Relaxed surfaces of ThSr4O10 (I4/m)

Miller indices refer to the conventional cell with roughly a = 7.9 Å, c = 6.9 Å. A slab's termination, or an adsorbate's site, needn't be the most stable one. Unless it was free, the lattice is the bulk crystal's, which may come from another functional.

A (121) slab (40 O, 16 Sr and 4 Th atoms), relaxed in r2SCAN with the first 24 atoms held:
60
Lattice="6.522 0 0 0.9433 10.4135 0 0 0 27.5552" pbc="T T F"
O 1.313 0.533 11.598
O 4.282 4.798 11.55
Sr 2.756 2.748 11.757
O 5.08 3.726 12.22
Th 6.522 5.84 12.218
O 1.442 7.955 12.217
Sr 3.766 8.932 12.679
O 4.266 0.734 12.839
O 2.24 6.883 12.886
O 1.187 4.246 13.214
Sr 6.667 1.863 13.452
O 6.007 10.076 13.508
O 5.177 7.023 14.047
Sr 3.575 4.822 14.103
O 2.532 2.439 14.342
O 5.975 5.951 14.716
O 2.422 10.216 14.669
Sr 0.896 8.166 14.876
Th 3.719 0.845 15.337
O 5.161 2.959 15.336
O 3.221 9.144 15.338
Sr 0.964 3.937 15.798
O 5.959 1.887 16.005
O 2.406 6.152 15.957
O 3.94 6.247 7.745
Sr 2.666 3.99 7.835
O 1.069 2.2 8.011
O 1.497 9.087 7.977
O 3.981 1.924 8.235
Sr 5.977 7.524 8.533
O 4.55 5.302 8.736
Th 2.011 0.418 8.854
O 1.062 5.495 9.053
Sr 5.897 3.286 9.358
O 1.555 8.795 9.436
O 4.588 9.491 9.355
O 3.56 2.275 9.604
Sr 3.081 6.761 10.072
O 1.24 4.858 10.395
O 0.571 1.486 10.735
Sr 6.482 9.761 10.982
O 5.326 7.485 11.156
O 5.859 9.613 16.399
Sr 4.703 7.337 16.573
O 3.148 5.199 16.821
O 2.479 1.827 17.16
Sr 1.581 10.338 17.483
O 6.681 4.41 17.951
O 3.108 8.303 18.12
Sr 4.344 3.399 18.197
O 6.597 7.607 18.2
O 2.657 1.19 18.502
Th 1.708 6.267 18.702
O 5.691 1.383 18.819
Sr 5.207 9.574 19.023
O 6.26 4.761 19.321
O 2.65 4.485 19.544
O 3.165 8.012 19.578
Sr 1.053 2.695 19.72
O 6.302 0.438 19.811

A (001) slab (30 O, 12 Sr and 3 Th atoms), relaxed in r2SCAN with the first 15 atoms held:
45
Lattice="7.7986 0 0 0 7.7986 0 0 0 25.1045" pbc="T T F"
O 3.899 3.899 11.293
O 5.468 0.749 11.805
O 0.749 2.331 11.805
O 7.05 5.468 11.805
O 2.331 7.05 11.805
Th 0 0 12.552
Sr 3.214 1.716 12.552
Sr 6.083 3.214 12.552
Sr 1.716 4.584 12.552
Sr 4.584 6.083 12.552
O 5.468 0.749 13.3
O 0.749 2.331 13.3
O 7.05 5.468 13.3
O 2.331 7.05 13.3
O 3.899 3.899 13.812
O 0 0 7.816
O 3.339 1.635 8.288
O 6.163 3.339 8.288
O 1.635 4.46 8.288
O 4.46 6.163 8.288
Sr 5.669 0.582 8.931
Sr 0.582 2.13 8.931
Sr 7.217 5.669 8.931
Sr 2.13 7.217 8.931
Th 3.899 3.899 9.172
O 2.969 1.697 9.74
O 6.102 2.969 9.74
O 1.697 4.83 9.74
O 4.83 6.102 9.74
O 0 0 10.348
O 0 0 14.756
O 2.969 1.697 15.364
O 6.102 2.969 15.364
O 1.697 4.83 15.364
O 4.83 6.102 15.364
Th 3.899 3.899 15.933
Sr 5.669 0.582 16.174
Sr 0.582 2.13 16.174
Sr 7.217 5.669 16.174
Sr 2.13 7.217 16.174
O 3.339 1.635 16.817
O 6.163 3.339 16.817
O 1.635 4.46 16.817
O 4.46 6.163 16.817
O 0 0 17.288

A (112) slab (40 O, 16 Sr and 4 Th atoms), relaxed in r2SCAN with the first 22 atoms held:
60
Lattice="6.522 0 0 0 11.0288 0 0 0 26.912" pbc="T T F"
Sr 1.812 3.486 11.418
O 3.156 1.119 11.453
O 6.093 2.177 11.949
Th 0.916 0 11.984
O 2.261 8.852 12.018
Sr 0.02 7.543 12.55
O 5.198 9.91 12.514
O 1.589 5.514 13.049
Sr 5.723 4.455 13.067
O 4.218 6.633 13.134
O 0.369 2.177 13.213
O 3.323 3.337 13.699
Sr 4.491 1.06 13.845
O 5.996 9.91 13.778
O 2.103 0 13.863
O 5.016 6.633 14.398
Sr 3.672 9.001 14.362
Th 2.776 5.514 14.928
O 1.431 7.692 14.894
O 4.121 3.337 14.963
Sr 1.88 2.028 15.494
O 0.536 4.396 15.459
O 6 3.309 7.946
Sr 1.082 1.285 8.004
O 2.036 10.277 7.982
Sr 0.247 8.926 8.439
O 5.416 0.138 8.451
O 0.904 6.659 8.548
O 4.366 7.58 8.749
Th 5.755 5.51 9.108
O 0.259 3.287 9.223
O 3.295 4.303 9.512
Sr 3.602 9.863 9.643
O 6.01 0.015 9.831
Sr 4.699 2.174 9.797
O 4.905 7.646 10.15
O 2.264 1.191 10.263
Sr 2.523 6.574 10.445
O 4.103 4.473 10.767
O 1.388 8.939 10.799
O 0.202 5.46 11.011
O 3.49 0.054 15.901
O 6.112 1.042 16.145
O 2.304 7.604 16.113
Sr 1.169 9.97 16.467
O 1.429 4.324 16.649
O 5.309 8.898 16.762
Sr 5.515 3.341 17.115
O 4.205 5.499 17.081
Sr 0.091 6.68 17.269
O 0.397 1.212 17.4
O 3.433 2.228 17.689
Th 4.459 0.004 17.804
O 5.848 8.963 18.163
O 2.788 9.885 18.364
O 4.798 5.377 18.461
Sr 3.445 7.617 18.473
Sr 2.61 4.229 18.908
O 1.656 6.266 18.93
O 4.214 2.206 18.966

A (301) slab (50 O, 20 Sr and 5 Th atoms), relaxed in r2SCAN with the first 29 atoms held:
75
Lattice="7.7986 0 0 -3.8993 11.1516 0 0 0 27.6625" pbc="T T F"
O 7.05 1.212 11.587
Sr 2.184 5.75 11.65
Sr 4.584 2.127 11.901
O 0 7.17 11.851
O -2.331 8.814 12.036
O 2.331 3.165 12.546
O 0 4.809 12.732
Sr 3.214 9.852 12.681
Sr 5.615 6.229 12.933
O 0.749 10.767 12.996
O 2.331 1.765 13.069
Th 0 2.727 13.509
O 3.151 7.238 13.499
O 0.749 9.367 13.518
O 5.468 3.689 13.949
O 3.151 5.838 14.022
Sr -1.716 10.376 14.085
O 0 0.644 14.286
Sr 0.685 6.753 14.337
O 5.468 2.288 14.472
O -1.569 7.791 14.982
Sr 3.214 3.327 15.116
O 3.899 9.436 15.167
O 0.749 4.242 15.431
Sr 1.716 10.855 15.368
O -1.569 6.391 15.504
O 3.151 0.713 15.935
Th 3.899 7.353 15.944
O 0.749 2.842 15.954
O 3.949 2.463 7.8
O 3.514 6.728 7.768
Sr 2.948 0.295 7.911
Sr 1.189 7.266 7.948
O 0.809 1.309 8.073
O -0.805 8.97 8.34
O 6.008 4.246 8.398
Sr 6.244 1.85 8.489
Th 3.89 4.601 8.489
O -3.366 11.122 8.708
O 1.479 5.263 9.123
Sr 4.461 8.504 9.199
O -0.883 7.818 9.284
O 1.858 9.015 9.47
O 1.801 4.048 9.893
O 3.77 0.407 10.198
Sr -0.716 5.065 10.306
Sr 1.464 1.456 10.498
O 4.581 6 10.518
O 6.872 2.49 10.839
O 2.416 8.546 10.761
O 4.584 4.598 11.034
Th -0.018 9.256 11.034
O -2.281 10.203 11.51
O 1.521 8.153 16.109
O -0.687 10.508 16.537
Sr 6.188 3.766 16.681
O 3.868 5.17 16.704
Sr 0.722 0.283 16.856
O 6.209 1.265 17.156
O 1.83 7.307 17.299
Sr -0.609 8.133 17.607
O 4.495 8.89 17.734
O 2.393 11.082 17.806
O -0.777 5.574 18.139
O 4.031 2.951 18.159
Sr 1.603 4.749 18.163
O 4.88 7.578 18.27
Th 4.114 0.699 18.447
O 1.77 0.889 18.928
O -0.716 4.303 18.906
O 0.42 9.776 19.12
Sr 4.725 5.234 19.179
Sr 2.587 8.463 19.351
O 2.646 6.166 19.706
O 2.442 1.304 20.044

A (301) slab (50 O, 20 Sr and 5 Th atoms), relaxed in r2SCAN with the first 29 atoms held:
75
Lattice="7.7986 0 0 -3.8993 11.1516 0 0 0 27.6625" pbc="T T F"
O 7.05 1.212 11.587
Sr 2.184 5.75 11.65
Sr 4.584 2.127 11.901
O 0 7.17 11.851
O -2.331 8.814 12.036
O 2.331 3.165 12.546
O 0 4.809 12.732
Sr 3.214 9.852 12.681
Sr 5.615 6.229 12.933
O 0.749 10.767 12.996
O 2.331 1.765 13.069
Th 0 2.727 13.509
O 3.151 7.238 13.499
O 0.749 9.367 13.518
O 5.468 3.689 13.949
O 3.151 5.838 14.022
Sr -1.716 10.376 14.085
O 0 0.644 14.286
Sr 0.685 6.753 14.337
O 5.468 2.288 14.472
O -1.569 7.791 14.982
Sr 3.214 3.327 15.116
O 3.899 9.436 15.167
O 0.749 4.242 15.431
Sr 1.716 10.855 15.368
O -1.569 6.391 15.504
O 3.151 0.713 15.935
Th 3.899 7.353 15.944
O 0.749 2.842 15.954
O 3.945 2.461 7.8
O 3.514 6.727 7.769
Sr 2.944 0.294 7.911
Sr 1.191 7.267 7.948
O 0.805 1.309 8.074
O -0.806 8.971 8.343
O 6.009 4.243 8.399
Sr 6.24 1.847 8.493
Th 3.891 4.599 8.489
O -3.368 11.122 8.709
O 1.479 5.263 9.122
Sr 4.462 8.504 9.201
O -0.882 7.817 9.284
O 1.859 9.017 9.47
O 1.802 4.048 9.893
O 3.771 0.409 10.198
Sr -0.716 5.064 10.305
Sr 1.464 1.457 10.498
O 4.582 5.999 10.517
O 6.872 2.492 10.841
O 2.416 8.544 10.761
O 4.585 4.598 11.037
Th -0.017 9.255 11.033
O -2.282 10.201 11.503
O 1.517 8.157 16.106
O -0.681 10.509 16.536
Sr 6.172 3.739 16.681
O 3.856 5.179 16.702
Sr 0.73 0.269 16.862
O 6.231 1.25 17.163
O 1.823 7.31 17.296
Sr -0.613 8.141 17.603
O 4.508 8.883 17.739
O 2.399 11.065 17.811
O 4.06 2.921 18.147
Sr 1.598 4.76 18.128
O -0.782 5.565 18.137
O 4.879 7.569 18.277
Th 4.123 0.697 18.458
O 1.763 0.874 18.939
O -0.714 4.301 18.903
O 0.425 9.762 19.115
Sr 4.717 5.226 19.165
Sr 2.586 8.469 19.345
O 2.64 6.161 19.696
O 2.441 1.166 20.089

A (101) slab (20 O, 8 Sr and 2 Th atoms), relaxed in r2SCAN with the first 11 atoms held:
30
Lattice="6.522 0 0 -1.8596 6.2513 0 0 0 25.4947" pbc="T T F"
O -0.38 2.241 11.288
Th 1.86 3.477 11.347
O 4.1 4.714 11.406
O 0.515 5.414 12.342
O 0.418 1.645 12.403
Sr 4.615 0.568 12.49
O 3.047 2.592 13.005
Sr 5.434 3.535 13.488
O 1.313 4.819 13.457
Sr 2.004 0.646 14.401
O 4.266 5.613 14.432
O -0.196 4.976 8.291
Sr 3.758 0.011 8.433
O 5.635 1.222 8.392
O 2.439 2.243 9.204
Sr 4.962 3.193 9.231
O 0.41 4.665 9.632
Sr 0.679 0.36 9.876
O 3.215 5.173 10.296
O 3.049 1.605 10.415
O 4.379 1.574 14.82
O 0.566 2.452 15.522
O -1.441 5.114 15.589
Sr 3.013 3.491 15.727
O 1.654 5.544 16.255
Th 5.388 0.801 16.492
O 1.18 1.914 16.781
Sr -0.012 4.108 17.337
O 4.731 2.573 17.449
O 2.288 5.165 17.561
